Relaxed structures: P63/mmc La(0001) on I-4 Ni3P(110)

12 cells of La(0001) on 5 of Ni3P(110), with [01-10] along [1-15]; the film is strained by −3.7% and −4.1% in the plane and +6.1% along its normal. The learned potential PET-MAD placed the film on the substrate, for up to three pairs of terminations. DFT then relaxed up to 6 Å on each side of the interface, with the rest of the substrate held and the rest of the film rigid, and the same atoms of each slab alone.

The interface (La48Ni120P40), relaxed in r2SCAN+rVV10:
208
Lattice="-10.7924 -6.2539 0 10.7924 -6.2539 0 0 0 35.84" pbc="T T F"
Ni -5.281 -7.144 6.823
Ni -0.964 -7.144 6.823
Ni 3.353 -7.144 6.823
Ni 7.67 -7.144 6.823
Ni 1.195 -0.89 6.823
Ni -4.296 -9.553 6.867
Ni 0.021 -9.553 6.867
Ni 4.338 -9.553 6.867
Ni -2.138 -3.299 6.867
Ni 2.179 -3.299 6.867
P -7.447 -7.773 6.994
P -3.13 -7.773 6.994
P 1.187 -7.773 6.994
P 5.504 -7.773 6.994
P -0.972 -1.519 6.994
Ni -1.056 -11.846 7.103
Ni -7.531 -5.592 7.103
Ni -3.214 -5.592 7.103
Ni 1.103 -5.592 7.103
Ni 5.42 -5.592 7.103
P 1.118 -11.307 7.417
P -5.357 -5.053 7.417
P -1.04 -5.053 7.417
P 3.277 -5.053 7.417
P 7.594 -5.053 7.417
Ni -2.061 -9.475 7.898
Ni 2.256 -9.475 7.898
Ni -4.22 -3.221 7.898
Ni 0.097 -3.221 7.898
Ni 4.414 -3.221 7.898
Ni -6.467 -6.922 8.891
Ni -2.15 -6.922 8.891
Ni 2.167 -6.922 8.891
Ni 6.484 -6.922 8.891
Ni 0.008 -0.668 8.891
Ni -4.333 -8.184 8.95
Ni -0.016 -8.184 8.95
Ni 4.301 -8.184 8.95
Ni -2.175 -1.93 8.95
Ni 2.142 -1.93 8.95
Ni -0.011 -10.575 9.254
Ni -6.486 -4.321 9.254
Ni -2.169 -4.321 9.254
Ni 2.148 -4.321 9.254
Ni 6.465 -4.321 9.254
Ni -8.648 -5.547 9.382
Ni -4.331 -5.547 9.382
Ni -0.014 -5.547 9.382
Ni 4.303 -5.547 9.382
Ni 8.62 -5.547 9.382
Ni -2.116 -9.167 10.283
Ni 2.201 -9.167 10.283
Ni -4.275 -2.913 10.283
Ni 0.042 -2.913 10.283
Ni 4.359 -2.913 10.283
P -7.64 -7.287 10.614
P -3.323 -7.287 10.614
P 0.994 -7.287 10.614
P 5.311 -7.287 10.614
P -1.164 -1.033 10.614
P 1.157 -10.866 11.145
P -5.318 -4.612 11.145
P -1.001 -4.612 11.145
P 3.316 -4.612 11.145
P 7.633 -4.612 11.145
Ni -5.475 -6.886 11.192
Ni -1.158 -6.886 11.192
Ni 3.159 -6.886 11.192
Ni 7.476 -6.886 11.192
Ni 1 -0.632 11.192
Ni -4.338 -9.055 11.511
Ni -0.021 -9.055 11.511
Ni 4.296 -9.055 11.511
Ni -2.18 -2.801 11.511
Ni 2.137 -2.801 11.511
Ni -0.979 -11.463 11.569
Ni -7.454 -5.209 11.569
Ni -3.137 -5.209 11.569
Ni 1.18 -5.209 11.569
Ni 5.497 -5.209 11.569
Ni -2.172 -9.688 12.888
Ni 2.141 -9.682 12.892
Ni -7.471 -7.287 12.895
Ni -3.147 -7.293 12.884
Ni 1.161 -7.281 12.896
Ni 5.458 -7.281 12.881
Ni -4.326 -3.438 12.882
Ni 0.003 -3.442 12.911
Ni 4.296 -3.435 12.898
Ni -0.96 -1.048 12.87
Ni 0.997 -11.85 13.253
P -5.326 -7.876 13.288
P -0.999 -7.878 13.287
P 3.297 -7.867 13.302
P 7.631 -7.881 13.25
Ni -5.486 -5.592 13.256
Ni -1.156 -5.597 13.256
Ni 3.116 -5.582 13.274
Ni 7.438 -5.582 13.253
P 1.166 -1.631 13.303
P -1.159 -11.454 13.821
P -7.639 -5.191 13.839
P -3.286 -5.204 13.831
P 0.999 -5.182 13.899
P 5.3 -5.194 13.854
Ni -4.275 -9.585 14.126
Ni 0.044 -9.591 14.13
Ni 4.363 -9.583 14.107
Ni -2.1 -3.326 14.142
Ni 2.215 -3.322 14.185
Ni -4.319 -6.901 15.049
Ni 8.632 -6.926 14.992
Ni -2.191 -8.154 15.15
Ni 6.401 -8.153 15.08
Ni -8.651 -6.907 15.08
Ni -0.003 -6.889 15.06
Ni 4.283 -6.878 15.073
Ni -6.512 -8.145 15.17
Ni 2.106 -8.149 15.184
Ni -0.031 -1.906 15.182
Ni -4.371 -4.287 15.434
Ni -2.214 -10.538 15.485
Ni 2.099 -10.526 15.508
Ni 4.284 -4.265 15.532
Ni -0.002 -11.821 15.612
Ni -6.49 -5.547 15.623
Ni 0.006 -4.247 15.603
Ni -2.13 -5.542 15.659
Ni 2.158 -5.523 15.724
Ni 6.488 -5.533 15.657
Ni 4.265 -9.122 16.434
Ni -4.262 -9.129 16.453
Ni 0.042 -9.132 16.465
Ni -2.094 -2.885 16.485
Ni 2.185 -2.889 16.545
P 7.461 -7.26 16.834
P -1.151 -7.25 16.945
P -5.436 -7.255 16.96
P 3.139 -7.253 16.985
P 1.019 -1.039 17.002
P -1.046 -10.897 17.364
Ni 9.591 -6.874 17.403
P -7.545 -4.6 17.407
P -3.186 -4.608 17.386
Ni -7.628 -6.789 17.49
Ni -3.333 -6.813 17.498
Ni 0.932 -6.786 17.506
Ni 5.296 -6.836 17.526
P 5.522 -4.608 17.457
Ni -4.415 -2.802 17.457
Ni -2.168 -9.061 17.588
Ni 4.358 -2.785 17.63
Ni 2.098 -9.03 17.732
Ni -5.348 -5.093 17.703
P 1.17 -4.544 17.652
Ni 1.074 -11.459 17.788
Ni 3.372 -5.174 17.821
Ni -1.027 -5.102 17.841
Ni -0.063 -2.739 17.796
Ni 7.63 -5.284 17.864
La -0.051 -9.012 19.538
La 4.323 -8.949 19.509
La 2.659 -2.531 19.549
La -2.899 -2.432 19.511
La -3.952 -9.15 19.584
La -5.442 -6.324 20.064
La -1.916 -6.281 20.096
La 2.034 -6.294 20.112
La 9.736 -6.002 20.111
La 5.527 -5.68 20.327
La -8.522 -5.145 20.336
La -0.083 -3.438 20.561
La -5.643 -8.379 23.022
La -2.088 -8.308 23.013
La -3.73 -4.966 22.952
La 1.581 -8.373 23.105
La 5.097 -8.286 23.101
La 3.355 -5.011 23.11
La 7.162 -5.036 23.128
La 1.604 -1.87 23.149
La -0.166 -5.319 23.183
La -2.15 -1.941 23.197
La -0.167 -11.321 23.258
La -7.327 -5.067 23.272
La -3.744 -9.217 26.118
La -0.146 -9.217 26.118
La 3.451 -9.217 26.118
La -9.14 -6.091 26.118
La -5.542 -6.091 26.118
La -1.945 -6.091 26.118
La 1.653 -6.091 26.118
La 5.25 -6.091 26.118
La 8.848 -6.091 26.118
La -3.744 -2.964 26.118
La -0.146 -2.964 26.118
La 3.451 -2.964 26.118
La -1.948 -10.266 29.075
La 1.65 -10.266 29.075
La -7.344 -7.139 29.075
La -3.747 -7.139 29.075
La -0.149 -7.139 29.075
La 3.448 -7.139 29.075
La 7.046 -7.139 29.075
La -5.545 -4.012 29.075
La -1.948 -4.012 29.075
La 1.65 -4.012 29.075
La 5.247 -4.012 29.075
La -0.149 -0.885 29.075

The strained slab of P63/mmc La(0001) alone (La48), relaxed in r2SCAN+rVV10:
48
Lattice="-10.7924 -6.2539 0 10.7924 -6.2539 0 0 0 22.4" pbc="T T F"
La -2.412 -6.032 6.754
La 4.787 -6.036 6.76
La -4.269 -9.162 6.87
La -0.576 -9.16 6.86
La 2.923 -9.145 6.859
La -6.012 -6.092 6.935
La 1.171 -6.084 6.93
La 8.356 -6.089 6.909
La -9.605 -6.032 6.855
La -4.184 -2.925 6.867
La -0.681 -2.91 6.853
La 3.027 -2.924 6.858
La -0.596 -11.319 9.686
La -2.408 -8.162 9.658
La 4.788 -8.162 9.668
La -4.158 -5.081 9.689
La -0.627 -5.058 9.719
La 3.033 -5.079 9.687
La 6.572 -5.065 9.722
La -7.786 -5.043 9.724
La 1.194 -1.94 9.665
La -6.01 -8.192 9.782
La 1.192 -8.21 9.78
La -2.388 -1.929 9.766
La -4.095 -9.227 12.836
La -0.497 -9.227 12.836
La 3.1 -9.227 12.836
La -9.491 -6.1 12.836
La -5.893 -6.1 12.836
La -2.296 -6.1 12.836
La 1.302 -6.1 12.836
La 4.899 -6.1 12.836
La 8.497 -6.1 12.836
La -4.095 -2.973 12.836
La -0.497 -2.973 12.836
La 3.1 -2.973 12.836
La -2.299 -10.275 15.793
La 1.299 -10.275 15.793
La -7.695 -7.148 15.793
La -4.097 -7.148 15.793
La -0.5 -7.148 15.793
La 3.098 -7.148 15.793
La 6.695 -7.148 15.793
La -5.896 -4.021 15.793
La -2.299 -4.021 15.793
La 1.299 -4.021 15.793
La 4.896 -4.021 15.793
La -0.5 -0.894 15.793
